Relaxed crystal structures

CuMg2AlTe4 (I-42m), relaxed in r2SCAN+rVV10:
{"group": "I-42m", "cell": {"a": 6.202, "c": 12.522}, "sites": [["Cu", "2a", 0, 0, 0], ["Al", "2b", 0, 0, 0.5], ["Mg", "4d", 0, 0.5, 0.25], ["Te", "8i", 0.2482, 0.2482, 0.1149]]}

MgBe3Te4 (I-42m), relaxed in r2SCAN+rVV10:
{"group": "I-42m", "cell": {"a": 5.862, "c": 11.608}, "sites": [["Mg", "2a", 0, 0, 0], ["Be", "2b", 0, 0, 0.5], ["Be", "4d", 0, 0.5, 0.25], ["Te", "8i", 0.2709, 0.2709, 0.1332]]}

MgBe3Te4 (P-4m2), relaxed in r2SCAN+rVV10:
{"group": "P-4m2", "cell": {"a": 4.084, "c": 11.932}, "sites": [["Mg", "1a", 0, 0, 0], ["Be", "2f", 0.5, 0.5, 0.268], ["Be", "1d", 0, 0, 0.5], ["Te", "2g", 0, 0.5, 0.1529], ["Te", "2g", 0, 0.5, 0.6159]]}

MgBe3Po2Te2 (P-4m2), relaxed in r2SCAN+rVV10:
{"group": "P-4m2", "cell": {"a": 4.165, "c": 12.102}, "sites": [["Mg", "1a", 0, 0, 0], ["Be", "2f", 0.5, 0.5, 0.2591], ["Be", "1d", 0, 0, 0.5], ["Te", "2g", 0, 0.5, 0.1485], ["Po", "2g", 0, 0.5, 0.6198]]}

LiMg3Be12HPo8Te8 (P1), no spin, relaxed in r2SCAN+rVV10:
{"group": "P1", "cell": {"a": 8.318, "b": 8.313, "c": 12.18, "alpha": 90.23, "beta": 90.01, "gamma": 89.98}, "sites": [["Mg", "1a", 0, 0, 0], ["Mg", "1a", 0.4979, 0.0005, -0.0046], ["Li", "1a", -0.001, 0.5007, -0.0035], ["Mg", "1a", 0.4999, 0.501, -0.0097], ["Be", "1a", 0.245, 0.2864, 0.2349], ["Be", "1a", 0.7532, 0.2531, 0.2571], ["Be", "1a", 0.2455, 0.7459, 0.2435], ["Be", "1a", 0.7536, 0.7506, 0.2546], ["Be", "1a", 0.2496, 0.254, 0.7417], ["Be", "1a", 0.7488, 0.2548, 0.7414], ["Be", "1a", 0.2495, 0.7443, 0.7432], ["Be", "1a", 0.7488, 0.7446, 0.7455], ["Be", "1a", -0.0133, -0.0035, 0.506], ["Be", "1a", 0.5118, -0.0035, 0.5065], ["Be", "1a", -0.0048, 0.4987, 0.4984], ["Be", "1a", 0.5029, 0.4986, 0.4986], ["Te", "1a", -0.0048, 0.2577, 0.1424], ["Te", "1a", 0.5014, 0.253, 0.1441], ["Te", "1a", -0.0028, 0.7444, 0.1421], ["Te", "1a", 0.501, 0.7502, 0.1438], ["Te", "1a", 0.2476, 0.0002, 0.8487], ["Te", "1a", 0.7503, 0.0014, 0.8497], ["Te", "1a", 0.2413, 0.4991, 0.852], ["Te", "1a", 0.7578, 0.499, 0.8522], ["Po", "1a", -0.0005, 0.2502, 0.6184], ["Po", "1a", 0.4988, 0.2503, 0.6187], ["Po", "1a", -0.0025, 0.7455, 0.6215], ["Po", "1a", 0.5007, 0.7453, 0.6217], ["Po", "1a", 0.2495, 0.9643, 0.3968], ["Po", "1a", 0.7489, 0.0003, 0.3772], ["Po", "1a", 0.2491, 0.5077, 0.3795], ["Po", "1a", 0.7489, 0.502, 0.3775], ["H", "1a", 0.2487, 0.1687, 0.3394]]}

MgBe3Te4 (P-4m2), relaxed in r2SCAN+rVV10:
{"group": "P-4m2", "cell": {"a": 4.085, "c": 23.826}, "sites": [["Mg", "2g", 0, 0.5, 0.0757], ["Be", "2g", 0, 0.5, 0.7901], ["Be", "2g", 0, 0.5, 0.326], ["Be", "2g", 0, 0.5, 0.558], ["Te", "1a", 0, 0, 0], ["Te", "2f", 0.5, 0.5, 0.1523], ["Te", "2e", 0, 0, 0.2681], ["Te", "2f", 0.5, 0.5, 0.384], ["Te", "1d", 0, 0, 0.5]]}

Mg2Be6PoTe7 (P-4m2), relaxed in r2SCAN+rVV10:
{"group": "P-4m2", "cell": {"a": 4.096, "c": 23.964}, "sites": [["Mg", "2g", 0, 0.5, 0.0791], ["Be", "2g", 0, 0.5, 0.7877], ["Be", "2g", 0, 0.5, 0.3275], ["Be", "2g", 0, 0.5, 0.5575], ["Po", "1a", 0, 0, 0], ["Te", "2f", 0.5, 0.5, 0.1551], ["Te", "2e", 0, 0, 0.27], ["Te", "2f", 0.5, 0.5, 0.385], ["Te", "1d", 0, 0, 0.5]]}

Mg2Be6Te7Se (P-4m2), relaxed in r2SCAN+rVV10:
{"group": "P-4m2", "cell": {"a": 4.051, "c": 23.459}, "sites": [["Mg", "2g", 0, 0.5, 0.0662], ["Be", "2g", 0, 0.5, 0.7967], ["Be", "2g", 0, 0.5, 0.3221], ["Be", "2g", 0, 0.5, 0.5593], ["Se", "1a", 0, 0, 0], ["Te", "2f", 0.5, 0.5, 0.1445], ["Te", "2e", 0, 0, 0.2628], ["Te", "2f", 0.5, 0.5, 0.3814], ["Te", "1d", 0, 0, 0.5]]}

MgBe3Po2Te2 (P-4m2), relaxed in r2SCAN+rVV10:
{"group": "P-4m2", "cell": {"a": 4.166, "c": 24.171}, "sites": [["Mg", "2g", 0, 0.5, 0.0734], ["Be", "2g", 0, 0.5, 0.7968], ["Be", "2g", 0, 0.5, 0.3238], ["Be", "2g", 0, 0.5, 0.5559], ["Te", "1a", 0, 0, 0], ["Te", "2f", 0.5, 0.5, 0.1478], ["Po", "2e", 0, 0, 0.2639], ["Po", "2f", 0.5, 0.5, 0.3838], ["Te", "1d", 0, 0, 0.5]]}

MgBe3Po2Te2 (P3m1), relaxed in r2SCAN+rVV10:
{"group": "P3m1", "cell": {"a": 4.136, "c": 13.634}, "sites": [["Po", "1a", 0, 0, 0], ["Mg", "1c", "2/3", "1/3", 0.1747], ["Te", "1b", "1/3", "2/3", 0.2689], ["Be", "1b", "1/3", "2/3", 0.4458], ["Po", "1c", "2/3", "1/3", 0.5096], ["Be", "1c", "2/3", "1/3", 0.6954], ["Te", "1b", "1/3", "2/3", 0.752], ["Be", "1b", "1/3", "2/3", 0.9283]]}

MgBe3Po2Te2 (Pmm2), relaxed in r2SCAN+rVV10:
{"group": "Pmm2", "cell": {"a": 4.163, "b": 4.148, "c": 12.135}, "sites": [["Mg", "1a", 0, 0, 0], ["Po", "1b", 0, 0.5, 0.1568], ["Be", "1d", 0.5, 0.5, 0.2755], ["Po", "1c", 0.5, 0, 0.3956], ["Be", "1a", 0, 0, 0.5161], ["Te", "1b", 0, 0.5, 0.6277], ["Be", "1d", 0.5, 0.5, 0.7403], ["Te", "1c", 0.5, 0, 0.8519]]}
